Relaxed structures from a DFT study of Zr on Si's site at the coherent twin boundary on (111) in Si (Fd-3m)

They can include metastable forms, forms that only their symmetry keeps from distorting, and reference structures, such as a clean host or a free molecule. Many lattices were held, and may come from another functional. Learned potentials proposed many of the starting structures, and made any amorphous part.

A periodic cell with the fault and a point defect at one site (287 Si and 1 Zr atoms), relaxed in r2SCAN:
288
Lattice="11.54 -6.6626 0 0 13.3252 0 0 0 37.7229" pbc="T T T"
Si 5.77 -3.331 0
Si 9.573 -3.224 0.016
Si 3.961 -0.016 0.016
Si 7.694 0 0.005
Si 9.546 3.24 0.016
Si 5.77 3.331 0
Si 1.967 3.438 0.016
Si 7.579 6.646 0.016
Si 0 6.661 -0.001
Si 3.847 6.663 0.005
Si 1.994 9.902 0.016
Si 0 0 1.966
Si 5.769 -3.331 2.354
Si 9.621 -3.325 2.359
Si 3.849 -0.007 2.359
Si 7.693 0 2.356
Si 1.919 3.337 2.359
Si 5.771 3.332 2.354
Si 9.609 3.333 2.359
Si 0 6.661 2.354
Si 3.847 6.662 2.356
Si 7.691 6.655 2.36
Si 1.931 9.995 2.359
Si 1.857 -1.072 3.033
Si 0 2.145 3.032
Si 9.683 5.591 3.033
Si 7.694 -4.442 3.126
Si 5.772 -1.111 3.141
Si 9.617 -1.108 3.141
Si 3.847 2.221 3.126
Si 7.691 2.22 3.14
Si 1.923 5.554 3.14
Si 5.768 5.551 3.141
Si 0 8.884 3.126
Si 3.849 8.882 3.14
Si 1.906 -1.1 5.411
Si 0 2.201 5.411
Si 9.634 5.563 5.411
Si 7.696 -4.443 5.48
Si 5.771 -1.112 5.49
Si 9.618 -1.108 5.49
Si 3.844 2.22 5.48
Si 7.691 2.222 5.49
Si 1.922 5.554 5.49
Si 5.769 5.551 5.49
Si 0 8.888 5.48
Si 3.849 8.884 5.49
Si 9.626 -5.557 6.24
Si 3.827 -2.209 6.239
Si 1.914 1.105 6.24
Si 0 4.42 6.238
Si 7.713 4.454 6.239
Si 0 11.116 6.24
Si 7.695 -2.223 6.268
Si 5.767 1.111 6.268
Si 9.619 1.113 6.268
Si 3.846 4.439 6.268
Si 1.922 7.776 6.268
Si 5.773 7.774 6.268
Si 9.621 -5.554 8.599
Si 3.837 -2.215 8.599
Si 7.693 -2.222 8.618
Si 1.919 1.109 8.599
Si 5.768 1.112 8.618
Si 9.618 1.112 8.618
Si 0 4.432 8.598
Si 3.846 4.441 8.618
Si 7.703 4.448 8.599
Si 1.922 7.775 8.618
Si 5.771 7.774 8.618
Si 0 11.11 8.599
Si 5.763 -3.326 9.395
Si 9.618 -3.336 9.398
Si 0 0.001 9.398
Si 3.841 0.002 9.398
Si 7.693 0.001 9.403
Si 1.922 3.327 9.398
Si 5.777 3.336 9.395
Si 9.621 3.336 9.398
Si 0 6.655 9.395
Si 3.847 6.664 9.403
Si 7.699 6.665 9.398
Si 1.919 9.999 9.398
Si 5.767 -3.328 11.772
Si 9.617 -3.332 11.773
Si 0 0.001 11.774
Si 3.845 0.002 11.773
Si 7.693 0.001 11.777
Si 1.923 3.33 11.773
Si 5.773 3.334 11.772
Si 9.618 3.334 11.774
Si 0 6.66 11.772
Si 3.847 6.664 11.777
Si 7.696 6.664 11.773
Si 1.922 9.997 11.774
Si 9.617 -5.552 12.565
Si 3.845 -2.219 12.564
Si 7.693 -2.221 12.562
Si 1.922 1.111 12.565
Si 5.769 1.113 12.562
Si 9.618 1.112 12.562
Si 0 4.441 12.564
Si 3.847 4.441 12.562
Si 7.695 4.444 12.564
Si 1.922 7.774 12.562
Si 5.771 7.775 12.562
Si 0 11.106 12.565
Si 9.617 -5.551 14.919
Si 3.847 -2.22 14.919
Si 7.694 -2.221 14.917
Si 1.923 1.111 14.919
Si 5.77 1.112 14.917
Si 9.618 1.112 14.917
Si 0 4.442 14.918
Si 3.847 4.442 14.917
Si 7.694 4.443 14.919
Si 1.923 7.774 14.917
Si 5.771 7.775 14.917
Si 0 11.106 14.919
Si 7.694 -4.441 15.704
Si 1.923 -1.109 15.705
Si 5.77 -1.109 15.703
Si 9.617 -1.109 15.703
Si 0 2.222 15.705
Si 3.847 2.222 15.704
Si 7.694 2.221 15.703
Si 1.924 5.553 15.703
Si 5.77 5.553 15.703
Si 9.617 5.553 15.705
Si 0 8.885 15.704
Si 3.847 8.884 15.703
Si 7.694 -4.441 18.061
Si 1.924 -1.11 18.061
Si 5.771 -1.11 18.06
Si 9.617 -1.11 18.06
Si 0 2.221 18.061
Si 3.847 2.221 18.061
Si 7.694 2.221 18.06
Si 1.924 5.553 18.06
Si 5.77 5.553 18.06
Si 9.617 5.552 18.061
Si 0 8.884 18.061
Si 3.847 8.884 18.06
Si 5.77 -3.331 18.847
Si 9.617 -3.331 18.847
Si 0 0 18.847
Si 3.847 0 18.847
Si 7.694 0 18.847
Si 1.924 3.332 18.847
Si 5.77 3.332 18.847
Si 9.617 3.331 18.847
Si 0 6.663 18.847
Si 3.847 6.663 18.847
Si 7.693 6.663 18.847
Si 1.924 9.994 18.847
Si 5.77 -3.331 21.204
Si 9.617 -3.331 21.204
Si 0 0 21.204
Si 3.847 0 21.204
Si 7.694 0 21.205
Si 1.924 3.331 21.204
Si 5.771 3.331 21.204
Si 9.617 3.331 21.204
Si 0 6.662 21.204
Si 3.847 6.662 21.205
Si 7.693 6.663 21.204
Si 1.924 9.993 21.204
Si 9.617 -5.552 21.989
Si 3.846 -2.221 21.99
Si 7.693 -2.221 21.99
Si 1.924 1.11 21.989
Si 5.77 1.111 21.99
Si 9.617 1.11 21.991
Si 0 4.441 21.99
Si 3.847 4.441 21.99
Si 7.694 4.442 21.99
Si 1.923 7.772 21.991
Si 5.77 7.773 21.99
Si 0 11.104 21.989
Si 9.617 -5.552 24.346
Si 3.846 -2.22 24.347
Si 7.693 -2.221 24.347
Si 1.924 1.11 24.346
Si 5.771 1.111 24.348
Si 9.618 1.11 24.348
Si 0 4.44 24.346
Si 3.848 4.441 24.347
Si 7.695 4.442 24.347
Si 1.923 7.772 24.348
Si 5.77 7.774 24.348
Si 0 11.104 24.346
Si 7.694 -4.442 25.134
Si 1.923 -1.11 25.132
Si 5.769 -1.11 25.132
Si 9.617 -1.112 25.132
Si 0 2.219 25.132
Si 3.846 2.22 25.134
Si 7.695 2.221 25.132
Si 1.924 5.55 25.132
Si 5.772 5.553 25.132
Si 9.618 5.553 25.132
Si 0 8.884 25.134
Si 3.846 8.884 25.132
Si 7.696 -4.443 27.489
Si 1.923 -1.109 27.487
Si 5.769 -1.109 27.487
Si 9.618 -1.113 27.487
Si 0.001 2.219 27.487
Si 3.846 2.22 27.489
Si 7.696 2.222 27.487
Si 1.924 5.55 27.487
Si 5.773 5.553 27.487
Si 9.619 5.553 27.487
Si 0.001 8.886 27.49
Si 3.846 8.885 27.487
Si 5.771 -3.331 28.272
Si 9.62 -3.334 28.28
Si 0.001 0 28.281
Si 3.844 -0.002 28.28
Si 7.694 0 28.272
Si 1.921 3.329 28.28
Si 5.771 3.331 28.272
Si 9.618 3.335 28.28
Si 0.001 6.662 28.272
Si 3.847 6.663 28.272
Si 7.697 6.661 28.28
Si 1.924 9.998 28.28
Si 5.767 -3.33 30.646
Si 7.694 0 30.646
Si 5.774 3.333 30.645
Si 0.001 6.659 30.645
Si 3.847 6.662 30.646
Si 9.621 -3.336 30.658
Si 0 0 30.659
Si 3.842 -0.001 30.657
Si 1.921 3.327 30.658
Si 9.619 3.336 30.658
Si 7.699 6.662 30.658
Si 1.922 9.999 30.658
Si 7.69 -4.44 31.436
Si 5.769 -1.109 31.434
Si 9.617 -1.112 31.434
Si 3.852 2.223 31.435
Si 7.696 2.221 31.434
Si 1.924 5.55 31.434
Si 5.772 5.554 31.434
Si 0.001 8.879 31.436
Si 3.845 8.884 31.434
Si 1.917 -1.106 31.463
Si 0.001 2.213 31.462
Si 9.624 5.556 31.463
Si 7.677 -4.433 33.788
Si 1.921 -1.11 33.832
Si 5.769 -1.109 33.785
Si 9.616 -1.113 33.785
Si 0 2.217 33.832
Si 3.864 2.23 33.787
Si 7.696 2.221 33.785
Si 1.925 5.55 33.785
Si 5.772 5.553 33.785
Si 9.62 5.553 33.832
Si 0 8.863 33.787
Si 3.845 8.883 33.785
Si 9.584 -5.533 34.617
Si 3.853 -2.225 34.581
Si 7.69 -2.213 34.578
Si 1.957 1.13 34.615
Si 5.779 1.109 34.578
Si 9.612 1.103 34.578
Si 0.001 4.448 34.581
Si 3.85 4.449 34.578
Si 7.688 4.438 34.581
Si 1.929 7.766 34.578
Si 5.761 7.771 34.578
Si 0 11.064 34.615
Zr 0.001 0 36.827
Si 3.853 -2.225 36.93
Si 7.655 -2.179 36.929
Si 5.824 1.123 36.93
Si 9.601 1.057 36.93
Si 0 4.449 36.93
Si 7.686 4.437 36.93
Si 3.885 4.482 36.93
Si 1.94 7.719 36.93
Si 5.716 7.786 36.93
Si 9.347 -5.397 36.994
Si 2.195 1.267 36.99
Si 0 10.791 36.991

A periodic cell with the fault and a point defect at one site (287 Si and 1 Zr atoms), relaxed in r2SCAN:
288
Lattice="11.54 -6.6626 0 0 13.3252 0 0 0 37.7229" pbc="T T T"
Zr 10.819 6.246 0.283
Si 5.79 -3.314 2.338
Si 9.63 -3.311 2.347
Si 3.877 0.01 2.336
Si 7.718 0.025 2.337
Si 5.787 3.342 2.335
Si 1.946 3.353 2.336
Si 9.663 3.362 2.322
Si 0.025 6.671 2.338
Si 3.88 6.672 2.337
Si 7.743 6.688 2.322
Si 1.947 9.996 2.347
Si 0.164 0.095 2.615
Si 7.713 -4.423 3.127
Si 5.8 -1.09 3.127
Si 9.639 -1.09 3.13
Si 3.863 2.231 3.127
Si 7.723 2.252 3.115
Si 1.956 5.569 3.127
Si 5.812 5.563 3.115
Si 9.681 5.59 3.146
Si 0.026 8.892 3.127
Si 3.875 8.893 3.13
Si 2.026 -1.137 3.214
Si 0.028 2.324 3.214
Si 7.716 -4.426 5.485
Si 1.985 -1.117 5.547
Si 5.799 -1.096 5.485
Si 9.641 -1.091 5.489
Si 3.872 2.236 5.482
Si 7.723 2.242 5.475
Si 0.025 2.279 5.547
Si 1.95 5.571 5.485
Si 5.803 5.568 5.475
Si 9.648 5.571 5.501
Si 0.024 8.896 5.484
Si 3.875 8.896 5.489
Si 9.641 -5.527 6.276
Si 3.901 -2.221 6.309
Si 7.72 -2.205 6.27
Si 1.952 1.128 6.277
Si 5.798 1.128 6.263
Si 9.639 1.129 6.27
Si 0.026 4.49 6.309
Si 3.875 4.459 6.263
Si 7.72 4.458 6.272
Si 1.95 7.789 6.27
Si 5.796 7.784 6.27
Si 0.033 11.114 6.276
Si 9.635 -5.54 8.629
Si 7.716 -2.209 8.625
Si 1.947 1.125 8.628
Si 5.794 1.124 8.619
Si 9.636 1.125 8.625
Si 3.87 4.456 8.619
Si 7.714 4.455 8.626
Si 1.944 7.788 8.625
Si 5.792 7.784 8.625
Si 0.02 11.115 8.628
Si 3.884 -2.216 8.65
Si 0.022 4.472 8.651
Si 5.802 -3.326 9.427
Si 9.639 -3.316 9.415
Si 0.021 0.013 9.411
Si 3.872 0.013 9.413
Si 7.714 0.013 9.411
Si 1.947 3.347 9.413
Si 5.79 3.344 9.411
Si 9.635 3.344 9.415
Si 0.02 6.689 9.427
Si 3.867 6.675 9.411
Si 7.713 6.674 9.415
Si 1.947 10.007 9.415
Si 5.79 -3.326 11.796
Si 9.632 -3.322 11.788
Si 0.015 0.009 11.785
Si 3.864 0.01 11.786
Si 7.708 0.009 11.785
Si 1.94 3.342 11.786
Si 5.784 3.34 11.785
Si 9.63 3.341 11.788
Si 0.014 6.678 11.796
Si 3.861 6.672 11.785
Si 7.708 6.671 11.788
Si 1.938 10.003 11.788
Si 9.631 -5.544 12.573
Si 3.863 -2.212 12.573
Si 7.71 -2.211 12.577
Si 1.938 1.119 12.572
Si 5.785 1.12 12.573
Si 9.628 1.121 12.577
Si 7.706 4.45 12.574
Si 0.015 4.452 12.573
Si 3.862 4.451 12.573
Si 1.939 7.783 12.577
Si 5.784 7.778 12.577
Si 0.014 11.113 12.573
Si 9.626 -5.547 14.925
Si 3.857 -2.215 14.925
Si 7.704 -2.214 14.928
Si 1.933 1.116 14.924
Si 5.78 1.117 14.926
Si 9.625 1.117 14.928
Si 0.01 4.448 14.925
Si 3.857 4.448 14.926
Si 7.702 4.447 14.926
Si 1.934 7.78 14.928
Si 5.779 7.777 14.928
Si 0.009 11.111 14.925
Si 7.702 -4.437 15.709
Si 1.932 -1.105 15.708
Si 5.779 -1.105 15.709
Si 9.627 -1.105 15.71
Si 0.009 2.226 15.708
Si 3.855 2.226 15.707
Si 7.701 2.227 15.71
Si 1.932 5.558 15.709
Si 5.779 5.557 15.71
Si 9.625 5.557 15.708
Si 0.009 8.889 15.709
Si 3.856 8.89 15.71
Si 7.698 -4.439 18.063
Si 1.928 -1.108 18.062
Si 5.774 -1.108 18.063
Si 9.621 -1.108 18.063
Si 0.004 2.223 18.062
Si 3.851 2.223 18.062
Si 7.697 2.224 18.063
Si 1.928 5.555 18.063
Si 5.774 5.555 18.063
Si 9.621 5.555 18.062
Si 0.004 8.886 18.063
Si 3.851 8.887 18.063
Si 5.774 -3.33 18.846
Si 9.621 -3.33 18.846
Si 0.004 0.002 18.846
Si 3.85 0.002 18.845
Si 7.697 0.002 18.846
Si 1.927 3.333 18.845
Si 5.773 3.333 18.846
Si 9.62 3.334 18.846
Si 0.003 6.665 18.846
Si 3.85 6.665 18.846
Si 7.697 6.665 18.846
Si 1.927 9.996 18.846
Si 9.616 -3.333 21.199
Si 3.845 -0.001 21.199
Si 7.692 -0.001 21.199
Si 11.538 -0.001 21.2
Si 1.922 3.33 21.199
Si 5.769 3.331 21.199
Si 9.615 3.331 21.2
Si 3.845 6.662 21.199
Si 7.692 6.662 21.2
Si 1.922 9.993 21.199
Si 5.768 9.992 21.2
Si -0.001 13.324 21.2
Si 7.691 -2.223 21.982
Si 11.538 -2.223 21.983
Si 1.921 1.109 21.983
Si 5.768 1.11 21.981
Si 9.614 1.11 21.984
Si 3.845 4.44 21.981
Si 7.691 4.44 21.984
Si 11.538 4.441 21.984
Si 1.921 7.772 21.982
Si 5.768 7.771 21.984
Si 9.615 7.772 21.984
Si 3.845 11.103 21.983
Si 7.685 -2.226 24.334
Si 11.534 -2.225 24.336
Si 1.917 1.106 24.337
Si 5.763 1.108 24.334
Si 9.608 1.107 24.338
Si 3.842 4.437 24.334
Si 7.687 4.438 24.339
Si 11.533 4.438 24.338
Si 1.915 7.768 24.334
Si 5.763 7.767 24.338
Si 9.61 7.769 24.338
Si 3.84 11.1 24.337
Si 11.533 -4.447 25.12
Si 5.763 -1.112 25.116
Si 9.607 -1.116 25.116
Si 3.84 2.217 25.119
Si 7.684 2.217 25.123
Si 11.532 2.216 25.12
Si 1.918 5.546 25.116
Si 5.762 5.545 25.123
Si 9.61 5.548 25.121
Si 3.837 8.877 25.116
Si 7.685 8.878 25.12
Si 1.916 12.21 25.12
Si 11.529 -4.449 27.472
Si 5.758 -1.112 27.466
Si 9.602 -1.121 27.466
Si 3.836 2.214 27.471
Si 7.677 2.214 27.476
Si 11.527 2.211 27.472
Si 1.917 5.542 27.466
Si 5.756 5.541 27.476
Si 9.605 5.545 27.473
Si 3.831 8.875 27.466
Si 7.679 8.877 27.472
Si 1.912 12.208 27.472
Si 11.529 -0.018 28.243
Si 5.749 9.992 28.243
Si 9.604 -3.339 28.257
Si 3.835 -0.005 28.258
Si 7.682 -0.008 28.261
Si 1.913 3.323 28.258
Si 5.752 3.321 28.273
Si 9.601 3.322 28.258
Si 3.835 6.656 28.261
Si 7.678 6.653 28.258
Si 11.528 6.655 28.26
Si 1.91 9.986 28.257
Si 9.596 -3.343 30.63
Si 3.83 -0.007 30.631
Si 7.676 -0.01 30.635
Si 11.524 -0.033 30.609
Si 1.909 3.319 30.631
Si 9.594 3.316 30.63
Si 7.669 6.65 30.63
Si 3.829 6.652 30.635
Si 11.526 6.654 30.634
Si 1.903 9.981 30.63
Si 5.734 9.996 30.609
Si 5.738 3.312 30.652
Si 11.526 -4.448 31.417
Si 5.75 -1.117 31.421
Si 9.599 -1.124 31.419
Si 7.67 2.209 31.427
Si 11.52 2.182 31.38
Si 1.908 5.538 31.421
Si 5.749 5.537 31.427
Si 9.599 5.541 31.412
Si 3.826 8.874 31.419
Si 7.65 8.885 31.38
Si 1.911 12.205 31.417
Si 3.811 2.2 31.452
Si 11.519 2.166 33.717
Si 7.636 8.892 33.717
Si 11.534 -4.451 33.768
Si 5.748 -1.115 33.777
Si 9.599 -1.124 33.775
Si 3.777 2.181 33.818
Si 7.662 2.206 33.783
Si 1.909 5.535 33.777
Si 5.742 5.532 33.783
Si 9.596 5.54 33.764
Si 3.826 8.874 33.775
Si 1.913 12.214 33.768
Si 11.534 4.383 34.446
Si 9.563 7.796 34.446
Si 7.672 -2.227 34.556
Si 11.522 -2.231 34.563
Si 5.731 1.103 34.574
Si 9.594 1.098 34.552
Si 3.821 4.411 34.574
Si 7.678 4.433 34.553
Si 1.908 7.757 34.556
Si 5.748 7.759 34.552
Si 3.829 11.094 34.563
Si 1.853 1.069 34.667
Si 9.476 -5.32 36.746
Si 0.131 10.867 36.746
Si 3.854 -2.212 36.921
Si 7.657 -2.171 36.917
Si 5.694 1.114 36.931
Si 9.595 1.091 36.911
Si 0.011 4.444 36.921
Si 3.812 4.374 36.931
Si 7.711 4.452 36.908
Si 1.949 7.717 36.917
Si 5.742 7.765 36.911
Si 1.612 0.931 37.049
Si 5.769 -3.332 37.704
Si 9.583 -3.221 37.713
Si 3.728 0.014 37.703
Si 7.637 0.033 37.704
Si 1.876 3.222 37.703
Si 5.771 3.332 37.703
Si 9.652 3.317 37.671
Si 3.847 6.597 37.704
Si -0.001 6.662 37.704
Si 7.698 6.7 37.671
Si 2.002 9.91 37.713

A periodic cell with the fault and a point defect at one site (287 Si and 1 Zr atoms), relaxed in r2SCAN:
288
Lattice="11.54 -6.6626 0 0 13.3252 0 0 0 37.7229" pbc="T T T"
Si 5.768 -3.329 2.342
Si 9.613 -3.331 2.346
Si 3.851 0.003 2.346
Si 7.695 0 2.346
Si 1.929 3.332 2.346
Si 5.775 3.333 2.342
Si 9.62 3.327 2.346
Si 0.002 6.658 2.342
Si 3.848 6.662 2.346
Si 7.692 6.666 2.345
Si 1.923 9.989 2.346
Si 0.002 0 2.601
Si 7.691 -4.44 3.131
Si 5.772 -1.11 3.133
Si 9.618 -1.11 3.133
Si 3.852 2.223 3.131
Si 7.695 2.221 3.132
Si 1.926 5.552 3.133
Si 5.772 5.552 3.132
Si 0.002 8.879 3.131
Si 3.848 8.883 3.133
Si 1.958 -1.13 3.178
Si 0.001 2.259 3.178
Si 9.586 5.533 3.178
Si 7.694 -4.441 5.487
Si 1.95 -1.125 5.523
Si 5.773 -1.112 5.49
Si 9.619 -1.108 5.49
Si 0.002 2.249 5.522
Si 3.849 2.221 5.487
Si 7.693 2.22 5.49
Si 9.594 5.538 5.522
Si 1.924 5.554 5.49
Si 5.77 5.55 5.49
Si 0.002 8.883 5.487
Si 3.851 8.883 5.49
Si 9.617 -5.551 6.273
Si 3.866 -2.231 6.298
Si 7.697 -2.221 6.272
Si 1.927 1.111 6.273
Si 5.771 1.109 6.272
Si 9.618 1.112 6.272
Si 3.847 4.442 6.272
Si 7.678 4.432 6.298
Si 0.002 4.462 6.298
Si 1.927 7.775 6.272
Si 5.773 7.771 6.272
Si 0.002 11.103 6.273
Si 9.618 -5.552 8.626
Si 3.858 -2.227 8.643
Si 7.696 -2.221 8.626
Si 1.927 1.111 8.626
Si 5.771 1.109 8.626
Si 9.618 1.111 8.626
Si 3.848 4.441 8.626
Si 7.686 4.436 8.643
Si 0.002 4.452 8.643
Si 1.926 7.774 8.626
Si 5.773 7.772 8.626
Si 0.002 11.103 8.626
Si 5.78 -3.336 9.423
Si 9.619 -3.33 9.415
Si 0.002 0 9.411
Si 3.85 -0.001 9.415
Si 7.696 0 9.413
Si 1.925 3.332 9.415
Si 5.765 3.327 9.423
Si 9.618 3.331 9.415
Si 0.002 6.671 9.423
Si 3.849 6.662 9.413
Si 7.695 6.662 9.415
Si 1.927 9.993 9.415
Si 5.776 -3.333 11.793
Si 9.619 -3.331 11.788
Si 0.002 0 11.785
Si 3.849 0 11.788
Si 7.696 0 11.787
Si 1.926 3.331 11.788
Si 5.769 3.329 11.793
Si 9.619 3.331 11.788
Si 0.002 6.666 11.793
Si 3.849 6.662 11.787
Si 7.695 6.663 11.788
Si 1.926 9.993 11.788
Si 9.619 -5.553 12.573
Si 3.85 -2.222 12.573
Si 7.697 -2.22 12.576
Si 1.925 1.11 12.573
Si 5.772 1.108 12.576
Si 9.617 1.111 12.576
Si 0.002 4.442 12.573
Si 3.847 4.442 12.576
Si 7.695 4.441 12.573
Si 1.927 7.773 12.576
Si 5.772 7.771 12.576
Si 0.002 11.104 12.573
Si 9.619 -5.553 14.925
Si 3.849 -2.221 14.925
Si 7.696 -2.22 14.927
Si 1.925 1.11 14.925
Si 5.772 1.109 14.927
Si 9.618 1.111 14.927
Si 0.002 4.442 14.925
Si 3.848 4.442 14.927
Si 7.695 4.442 14.925
Si 1.926 7.773 14.927
Si 5.772 7.772 14.927
Si 0.002 11.105 14.925
Si 7.696 -4.442 15.708
Si 1.925 -1.111 15.708
Si 5.772 -1.111 15.709
Si 9.619 -1.111 15.709
Si 0.002 2.221 15.708
Si 3.848 2.22 15.708
Si 7.695 2.221 15.709
Si 1.925 5.552 15.709
Si 5.772 5.551 15.709
Si 9.619 5.552 15.708
Si 0.002 8.883 15.708
Si 3.849 8.883 15.709
Si 7.696 -4.442 18.061
Si 1.925 -1.111 18.061
Si 5.772 -1.111 18.062
Si 9.619 -1.111 18.062
Si 0.002 2.22 18.061
Si 3.849 2.22 18.062
Si 7.695 2.221 18.062
Si 1.925 5.552 18.062
Si 5.772 5.552 18.062
Si 9.619 5.552 18.061
Si 0.002 8.883 18.062
Si 3.849 8.883 18.062
Si 5.772 -3.332 18.845
Si 9.619 -3.332 18.845
Si 0.002 -0.001 18.845
Si 3.848 -0.001 18.845
Si 7.695 -0.001 18.845
Si 1.925 3.33 18.845
Si 5.772 3.331 18.845
Si 9.619 3.331 18.845
Si 0.002 6.662 18.845
Si 3.849 6.662 18.845
Si 7.695 6.662 18.845
Si 1.925 9.994 18.845
Si 5.771 -3.332 21.198
Si 9.618 -3.332 21.198
Si 0.002 -0.001 21.199
Si 3.848 -0.001 21.198
Si 7.695 -0.001 21.198
Si 1.925 3.33 21.198
Si 5.772 3.331 21.198
Si 9.618 3.331 21.198
Si 0.002 6.661 21.198
Si 3.848 6.662 21.198
Si 7.695 6.662 21.198
Si 1.925 9.993 21.198
Si 9.618 -5.553 21.982
Si 3.848 -2.221 21.982
Si 7.694 -2.222 21.98
Si 1.925 1.11 21.982
Si 5.771 1.11 21.98
Si 9.619 1.109 21.98
Si 0.001 4.44 21.982
Si 3.848 4.441 21.98
Si 7.695 4.441 21.982
Si 1.924 7.772 21.98
Si 5.772 7.773 21.98
Si 0.001 11.104 21.982
Si 9.618 -5.553 24.335
Si 3.848 -2.222 24.335
Si 7.694 -2.222 24.333
Si 1.925 1.109 24.336
Si 5.771 1.11 24.333
Si 9.619 1.109 24.333
Si 0.001 4.44 24.335
Si 3.849 4.44 24.333
Si 7.695 4.441 24.335
Si 1.924 7.772 24.333
Si 5.772 7.773 24.333
Si 0.002 11.103 24.336
Si 7.694 -4.443 25.118
Si 1.924 -1.111 25.119
Si 5.771 -1.11 25.115
Si 9.617 -1.112 25.115
Si 0.001 2.219 25.119
Si 3.848 2.22 25.118
Si 7.696 2.219 25.115
Si 1.926 5.55 25.115
Si 5.771 5.553 25.115
Si 9.619 5.551 25.119
Si 0.001 8.882 25.118
Si 3.847 8.882 25.115
Si 7.694 -4.442 27.47
Si 1.924 -1.111 27.471
Si 5.771 -1.109 27.466
Si 9.616 -1.113 27.466
Si 0.001 2.219 27.471
Si 3.849 2.221 27.47
Si 7.697 2.219 27.466
Si 1.927 5.55 27.466
Si 5.772 5.554 27.466
Si 9.619 5.552 27.471
Si 0.001 8.881 27.47
Si 3.846 8.881 27.466
Si 5.766 -3.329 28.247
Si 5.776 3.333 28.247
Si 0.001 6.656 28.247
Si 9.618 -3.332 28.255
Si 0.001 -0.001 28.261
Si 3.848 -0.001 28.255
Si 7.694 -0.001 28.257
Si 1.925 3.331 28.255
Si 9.618 3.33 28.255
Si 3.848 6.662 28.257
Si 7.694 6.662 28.255
Si 1.925 9.992 28.255
Si 5.759 -3.325 30.616
Si 9.615 -3.332 30.628
Si 0.001 -0.001 30.635
Si 3.849 0.001 30.628
Si 7.694 -0.001 30.631
Si 1.927 3.331 30.628
Si 5.782 3.337 30.616
Si 9.618 3.328 30.628
Si 0.001 6.648 30.616
Si 3.848 6.662 30.631
Si 7.693 6.663 30.628
Si 1.924 9.99 30.628
Si 7.679 -4.434 31.393
Si 1.927 -1.113 31.418
Si 5.77 -1.11 31.418
Si 9.617 -1.113 31.418
Si 0.001 2.223 31.418
Si 3.863 2.229 31.394
Si 7.696 2.22 31.419
Si 1.925 5.55 31.418
Si 5.772 5.553 31.418
Si 9.616 5.55 31.418
Si 0.001 8.865 31.394
Si 3.846 8.883 31.418
Si 7.674 -4.431 33.736
Si 3.867 2.231 33.737
Si 0.001 8.86 33.737
Si 1.93 -1.115 33.772
Si 5.772 -1.11 33.774
Si 9.616 -1.111 33.773
Si 0.001 2.227 33.772
Si 7.694 2.218 33.774
Si 9.612 5.548 33.772
Si 1.926 5.552 33.774
Si 5.77 5.552 33.774
Si 3.847 8.881 33.773
Si 9.591 -5.537 34.507
Si 1.95 1.125 34.508
Si 0.001 11.073 34.508
Si 3.851 -2.223 34.56
Si 7.694 -2.221 34.56
Si 5.771 1.11 34.56
Si 9.618 1.109 34.56
Si 0.001 4.445 34.56
Si 3.848 4.441 34.56
Si 7.691 4.439 34.56
Si 1.924 7.772 34.56
Si 5.77 7.773 34.56
Si 9.419 -5.438 36.831
Si 2.12 1.223 36.832
Si 0.002 10.877 36.831
Si 3.85 -2.223 36.915
Si 7.675 -2.197 36.92
Si 5.801 1.115 36.92
Si 9.608 1.082 36.92
Si 0.001 4.444 36.915
Si 7.692 4.44 36.915
Si 3.867 4.464 36.92
Si 1.935 7.744 36.92
Si 5.741 7.778 36.92
Si 5.77 -3.331 37.707
Si 9.594 -3.285 37.709
Si 3.899 -0.003 37.71
Si 7.694 0 37.711
Si 5.772 3.331 37.707
Si 9.59 3.288 37.709
Si 1.948 3.377 37.709
Si 0.001 6.661 37.707
Si 3.847 6.662 37.711
Si 7.642 6.659 37.709
Zr 11.538 6.662 37.718
Si 1.953 9.949 37.709
